Relaxed surfaces of RuAl3 (I4/mmm)

Miller indices refer to the conventional cell with roughly a = 3.8 Å, c = 15.4 Å. A slab's termination, or an adsorbate's site, needn't be the most stable one. Unless it was free, the lattice is the bulk crystal's, which may come from another functional.

A (114) slab (30 Al and 10 Ru atoms), relaxed in r2SCAN:
40
Lattice="5.3504 0 0 2.6752 9.556 0 0 0 23.3805" pbc="T T F"
Al 5.35 1.829 7.067
Al 1.364 4.28 7.111
Al 3.987 4.28 7.111
Al 2.675 6.703 7.064
Al 4.027 9.078 7.155
Al 6.674 9.078 7.155
Ru 2.675 1.883 7.276
Ru 5.35 6.561 7.558
Al 1.332 2.706 9.331
Al 4.019 2.706 9.331
Al 2.675 0.455 9.382
Ru 2.675 5.399 9.386
Al 5.35 5.016 9.537
Al 4.008 7.577 9.465
Al 6.692 7.577 9.465
Ru 5.35 0.219 9.764
Al 2.675 3.722 11.439
Ru 5.35 8.534 11.472
Al 1.338 1.318 11.69
Al 4.013 1.318 11.69
Al 4.016 6.096 11.69
Al 6.685 6.096 11.69
Ru 5.35 3.658 11.908
Al 2.675 8.47 11.942
Ru 2.675 2.416 13.617
Al 5.35 7.176 13.843
Al 1.342 4.615 13.916
Al 4.008 4.615 13.916
Al 5.35 2.18 13.998
Ru 2.675 6.792 13.994
Al 4.019 9.486 14.05
Al 6.682 9.486 14.05
Ru 5.35 5.63 15.822
Ru 5.35 0.753 16.105
Al 1.323 3.114 16.226
Al 4.027 3.114 16.226
Al 2.675 0.807 16.314
Al 2.675 5.488 16.317
Al 3.987 7.912 16.27
Al 6.714 7.912 16.27

A (112) slab (60 Al and 20 Ru atoms), relaxed in r2SCAN with the first 28 atoms held:
80
Lattice="5.3504 0 0 0 16.7149 0 0 0 27.0922" pbc="T T F"
Al 0 0.978 11.632
Al 0 9.336 11.632
Ru 2.675 1.099 11.672
Ru 2.675 9.456 11.672
Al 1.338 7.073 12.279
Al 4.013 7.073 12.279
Al 1.338 15.43 12.279
Al 4.013 15.43 12.279
Ru 0 4.69 12.886
Al 2.675 4.81 12.926
Ru 0 13.047 12.886
Al 2.675 13.167 12.926
Al 1.338 2.466 13.546
Al 4.013 2.466 13.546
Al 1.338 10.824 13.546
Al 4.013 10.824 13.546
Al 2.675 0.122 14.166
Ru 0 0.242 14.207
Al 2.675 8.48 14.166
Ru 0 8.6 14.207
Al 1.338 6.217 14.813
Al 4.013 6.217 14.813
Al 1.338 14.574 14.813
Al 4.013 14.574 14.813
Ru 2.675 3.833 15.42
Ru 2.675 12.191 15.42
Al 0 3.954 15.461
Al 0 12.311 15.461
Al 1.287 0.288 7.201
Al 4.063 0.288 7.201
Al 2.675 6.336 7.726
Al 2.675 14.736 7.75
Ru 0 6.256 8.221
Ru 0 14.724 8.17
Al 1.316 4.101 8.35
Al 4.034 4.101 8.35
Al 1.309 12.443 8.363
Al 4.041 12.443 8.363
Al 2.675 1.826 9.016
Al 2.675 10.22 8.969
Ru 0 1.924 9.074
Ru 0 10.277 9.365
Al 1.333 7.955 9.562
Al 4.017 7.955 9.562
Al 1.346 16.296 9.759
Al 4.004 16.296 9.759
Ru 2.675 13.989 10.238
Ru 2.675 5.683 10.367
Al 0 5.614 10.493
Al 0 13.981 10.487
Al 1.349 3.303 10.966
Al 4.001 3.303 10.966
Al 1.349 11.707 11.004
Al 4.001 11.707 11.004
Al 1.349 1.63 16.126
Al 4.001 1.63 16.126
Al 1.349 9.94 16.089
Al 4.001 9.94 16.089
Al 0 7.666 16.605
Al 0 16.033 16.599
Ru 2.675 15.964 16.725
Ru 2.675 7.658 16.854
Al 1.346 5.351 17.333
Al 4.004 5.351 17.333
Al 1.333 13.692 17.53
Al 4.017 13.692 17.53
Ru 0 11.37 17.727
Ru 0 3.008 18.018
Al 2.675 3.106 18.076
Al 2.675 11.427 18.123
Al 1.316 0.832 18.743
Al 4.034 0.832 18.743
Al 1.309 9.204 18.729
Al 4.041 9.204 18.729
Ru 0 6.923 18.922
Ru 0 15.391 18.871
Al 2.675 6.911 19.342
Al 2.675 15.311 19.366
Al 1.287 4.644 19.891
Al 4.063 4.644 19.891

A (116) slab (72 Al and 24 Ru atoms), relaxed in r2SCAN with the first 36 atoms held:
96
Lattice="5.3504 0 0 0 22.5477 0 0 0 25.6928" pbc="T T F"
Al 1.338 8.417 10.968
Al 4.013 8.417 10.968
Al 1.338 19.691 10.968
Al 4.013 19.691 10.968
Al 0 10.73 11.407
Al 0 22.003 11.407
Ru 2.675 10.819 11.497
Ru 2.675 22.093 11.497
Al 1.338 1.828 11.907
Al 4.013 1.828 11.907
Al 1.338 13.102 11.907
Al 4.013 13.102 11.907
Ru 2.675 4.111 12.317
Ru 2.675 15.385 12.317
Al 0 4.201 12.407
Al 0 15.474 12.407
Al 1.338 6.513 12.846
Al 4.013 6.513 12.846
Al 1.338 17.787 12.846
Al 4.013 17.787 12.846
Al 2.675 8.825 13.286
Al 2.675 20.099 13.286
Ru 0 8.914 13.376
Ru 0 20.188 13.376
Al 1.338 11.198 13.786
Al 4.013 11.198 13.786
Al 1.338 22.471 13.786
Al 4.013 22.471 13.786
Ru 0 2.207 14.196
Ru 0 13.481 14.196
Al 2.675 2.296 14.286
Al 2.675 13.57 14.286
Al 1.338 4.608 14.725
Al 4.013 4.608 14.725
Al 1.338 15.882 14.725
Al 4.013 15.882 14.725
Al 1.324 1.301 7.162
Al 4.026 1.301 7.162
Al 0 3.567 7.485
Al 0 14.539 7.734
Ru 2.675 3.478 7.876
Ru 2.675 14.767 8.033
Al 1.37 16.964 8.048
Al 3.98 16.964 8.048
Al 1.367 5.807 8.104
Al 3.983 5.807 8.104
Al 0 19.302 8.445
Al 0 8.014 8.567
Ru 2.675 8.051 8.818
Ru 2.675 19.15 8.881
Al 1.351 21.574 8.913
Al 4 21.574 8.913
Al 1.347 10.367 8.991
Al 4.003 10.367 8.991
Al 2.675 12.654 9.397
Al 2.675 1.377 9.492
Ru 0 12.702 9.597
Ru 0 1.324 9.715
Al 1.325 3.731 9.995
Al 4.025 3.731 9.995
Al 1.33 15.059 10.08
Al 4.02 15.059 10.08
Ru 0 17.475 10.307
Al 2.675 6.111 10.504
Ru 0 5.941 10.61
Al 2.675 17.329 10.578
Al 0 6.971 15.115
Ru 2.675 18.358 15.083
Al 0 18.188 15.189
Ru 2.675 6.825 15.386
Al 1.345 9.241 15.613
Al 4.005 9.241 15.613
Al 1.35 20.568 15.698
Al 4 20.568 15.698
Ru 2.675 0.428 15.978
Ru 2.675 11.598 16.096
Al 0 0.375 16.201
Al 0 11.646 16.296
Al 1.328 13.933 16.702
Al 4.023 13.933 16.702
Al 1.324 2.726 16.78
Al 4.026 2.726 16.78
Ru 0 5.15 16.812
Ru 0 16.249 16.875
Al 2.675 16.286 17.126
Al 2.675 4.997 17.247
Al 1.305 7.336 17.644
Al 4.046 7.336 17.644
Al 1.308 18.493 17.589
Al 4.042 18.493 17.589
Ru 0 9.532 17.66
Ru 0 20.822 17.816
Al 2.675 9.761 17.959
Al 2.675 20.732 18.207
Al 1.351 0.451 18.531
Al 3.999 0.451 18.531

A (103) slab (48 Al and 16 Ru atoms), relaxed in r2SCAN with the first 22 atoms held:
64
Lattice="7.5666 0 0 -1.8916 9.7414 0 0 0 26.7201" pbc="T T F"
Ru 1.892 9.215 11.487
Ru 5.675 9.215 11.487
Al 1.892 6.435 11.823
Al 5.675 6.435 11.823
Ru 1.892 3.656 12.158
Ru 5.675 3.656 12.158
Al 1.892 1.014 12.591
Al 5.675 1.014 12.591
Al 0 8.01 12.951
Al 3.783 8.01 12.951
Al 0 5.333 13.36
Al 3.783 5.333 13.36
Al 0 2.657 13.769
Al 3.783 2.657 13.769
Al 1.892 9.653 14.129
Al 5.675 9.653 14.129
Ru 1.892 7.011 14.562
Ru 5.675 7.011 14.562
Al 1.892 4.231 14.898
Al 5.675 4.231 14.898
Ru 1.892 1.452 15.233
Ru 5.675 1.452 15.233
Al 6.213 2.795 7.033
Al 5.791 -0.001 7.244
Al 3.885 6.99 7.571
Al 3.966 4.237 7.945
Al -0.063 5.06 7.967
Ru 4.148 1.689 8.454
Al 1.918 8.554 8.506
Ru -0.18 1.362 8.742
Al 5.727 8.536 8.747
Ru 2.176 5.789 9.044
Al 1.821 3.101 9.083
Ru 5.497 5.893 9.376
Al 2.038 0.435 9.54
Al 5.77 3.214 9.618
Al 5.591 0.354 9.992
Al 0.135 7.393 10.031
Al 3.697 7.525 10.284
Al 3.69 4.737 10.743
Al 0.114 4.83 10.663
Al 3.737 2.087 11.003
Al 0.08 2.111 11.083
Al 3.703 8.556 15.637
Al 0.046 8.58 15.717
Al 0.093 5.93 15.977
Al 3.669 5.837 16.057
Al 0.086 3.142 16.436
Al 0.084 0.571 16.728
Al 3.648 3.274 16.689
Al 5.58 7.453 17.102
Al 3.636 0.49 17.18
Ru 5.853 4.773 17.344
Al 1.962 7.566 17.637
Ru 1.607 4.878 17.676
Al 5.622 2.131 17.973
Ru 3.963 9.305 17.978
Al 1.866 2.113 18.214
Ru -0.365 8.978 18.266
Al 3.847 5.607 18.753
Al -0.183 6.429 18.775
Al -0.102 3.676 19.149
Al -0.116 0.926 19.476
Al 5.137 7.872 19.687
